Relaxed point defects in IrCo8 (I4/mmm)

Each is one defect in a periodic cell, named by the atoms that it adds and removes. Nearby atoms may have rearranged, and its site needn't be the most stable one. Unless it was free, the lattice is the bulk crystal's, which may come from another functional.

Cu in place of one Co atom (Co63CuIr8, net moment 126.4 μB), relaxed in r2SCAN:
72
Lattice="7.5671 0 -7.1491 0 -7.5671 -7.1491 -7.5671 0 -7.1491" pbc="T T T"
Co -0.003 -5.014 -17.869
Co -3.772 -6.346 -16.1
Co -1.283 -6.278 -16.089
Co 1.288 -6.279 -16.087
Co 3.784 -6.336 -16.086
Co -1.23 -3.783 -16.087
Co 1.231 -3.784 -16.086
Co -2.554 -7.56 -14.298
Co -2.483 -5.069 -14.298
Co 2.493 -5.074 -14.298
Co -0.003 -5.014 -14.298
Co -0.003 -2.548 -14.298
Co -6.284 -6.284 -12.495
Co -3.772 -6.346 -12.496
Co -1.283 -6.278 -12.508
Co 1.288 -6.279 -12.509
Co 3.784 -6.336 -12.511
Co 6.277 -6.278 -12.509
Ir -3.781 -3.781 -12.503
Co -1.23 -3.783 -12.51
Co 1.231 -3.784 -12.511
Ir 3.78 -3.787 -12.511
Co -1.286 -1.286 -12.519
Co 1.289 -1.291 -12.509
Co -5.07 -5.07 -10.728
Co -2.491 -5.071 -10.721
Co 2.498 -5.07 -10.719
Co 5.076 -5.071 -10.726
Co -0.003 -5.014 -10.727
Co 0 -2.552 -10.723
Co -5.071 -2.491 -10.721
Co -2.502 -2.502 -10.733
Co 2.496 -2.491 -10.726
Co 5.065 -2.502 -10.715
Co -2.552 0 -10.723
Ir 0 0 -10.727
Co 2.553 -0.003 -10.72
Co 1.283 -6.284 -8.953
Co 1.221 -3.772 -8.951
Co -1.291 -6.278 -8.938
Ir -3.787 -3.787 -8.936
Co -1.237 -3.781 -8.94
Ir 3.786 -3.781 -8.944
Co -6.278 -1.291 -8.938
Co -1.288 -1.288 -8.931
Co 1.289 -1.283 -8.94
Co 6.281 -1.286 -8.928
Co -3.781 -1.237 -8.94
Co 3.784 -1.23 -8.938
Ir 0.015 -7.553 -7.149
Co -2.496 -5.07 -7.149
Cu 2.49 -5.077 -7.149
Co -0.027 -5.007 -7.149
Co 0.007 -2.554 -7.149
Co -5.07 -2.496 -7.149
Co -2.493 -2.493 -7.149
Co 2.499 -2.483 -7.149
Co 5.067 -2.5 -7.149
Co -5.007 -0.027 -7.149
Ir -0.002 -0.002 -7.149
Co 2.553 -0.003 -7.149
Co 5.019 -0.003 -7.149
Co -1.237 -3.781 -5.358
Co -1.288 -1.288 -5.367
Co 1.289 -1.283 -5.359
Co -3.781 -1.237 -5.358
Co 3.784 -1.23 -5.36
Co 1.221 -3.772 -5.347
Co 0 -2.552 -3.575
Co -2.552 0 -3.575
Ir 0 0 -3.572
Co 2.553 -0.003 -3.578

Cu in place of one Ir atom (Co64CuIr7, net moment 127.1 μB), relaxed in r2SCAN:
72
Lattice="7.5671 0 -7.1491 0 -7.5671 -7.1491 -7.5671 0 -7.1491" pbc="T T T"
Co -2.549 -7.565 -17.873
Ir 0.003 -7.565 -17.898
Co 2.556 -7.565 -17.874
Co 0.003 -5.013 -17.874
Co -3.778 -6.334 -16.086
Co -1.282 -6.28 -16.086
Co 1.289 -6.28 -16.086
Co 3.785 -6.334 -16.086
Co -1.228 -3.784 -16.086
Co 1.235 -3.784 -16.086
Cu -7.563 -7.565 -14.297
Co -5.028 -7.565 -14.297
Co -2.556 -7.565 -14.297
Ir 0.004 -7.565 -14.297
Co 2.563 -7.565 -14.297
Co 5.035 -7.565 -14.297
Co -5.079 -5.08 -14.297
Co -2.496 -5.065 -14.297
Co 2.503 -5.066 -14.297
Co 0.003 -5.006 -14.297
Co -2.482 -2.483 -14.297
Co 0.003 -2.533 -14.297
Co -6.285 -6.287 -12.529
Co -3.778 -6.334 -12.508
Co -1.282 -6.28 -12.508
Co 1.289 -6.28 -12.508
Co 3.785 -6.334 -12.508
Co 6.292 -6.287 -12.529
Ir -3.78 -3.782 -12.516
Co -1.228 -3.784 -12.508
Co 1.235 -3.784 -12.508
Ir 3.787 -3.782 -12.516
Co -1.275 -1.276 -12.529
Co 1.282 -1.277 -12.529
Co -2.549 -7.565 -10.721
Ir 0.004 -7.565 -10.696
Co 2.556 -7.565 -10.721
Co -5.072 -5.073 -10.731
Co -2.488 -5.073 -10.714
Co 2.495 -5.073 -10.714
Co 5.079 -5.073 -10.731
Co 0.003 -5.013 -10.721
Co 0.003 -2.55 -10.724
Co -5.072 -2.49 -10.714
Co -2.488 -2.49 -10.731
Co 2.495 -2.49 -10.731
Co 5.079 -2.49 -10.714
Co -1.275 -6.287 -8.916
Co 1.282 -6.287 -8.916
Ir -3.78 -3.782 -8.929
Co -1.228 -3.779 -8.937
Co 1.234 -3.779 -8.937
Ir 3.787 -3.782 -8.929
Co -6.285 -1.277 -8.916
Co -1.282 -1.283 -8.937
Co 1.289 -1.283 -8.937
Co 6.292 -1.276 -8.915
Co -3.778 -1.229 -8.937
Co 3.785 -1.229 -8.937
Co -2.482 -5.08 -7.148
Co 0.003 -5.03 -7.148
Co 0.003 -2.557 -7.148
Co -5.079 -2.483 -7.148
Co -2.496 -2.498 -7.148
Co 2.503 -2.498 -7.148
Co -1.228 -3.779 -5.358
Co 1.234 -3.779 -5.358
Co -1.282 -1.283 -5.359
Co 1.289 -1.283 -5.359
Co -3.778 -1.229 -5.358
Co 3.785 -1.229 -5.358
Co 0.003 -2.55 -3.571
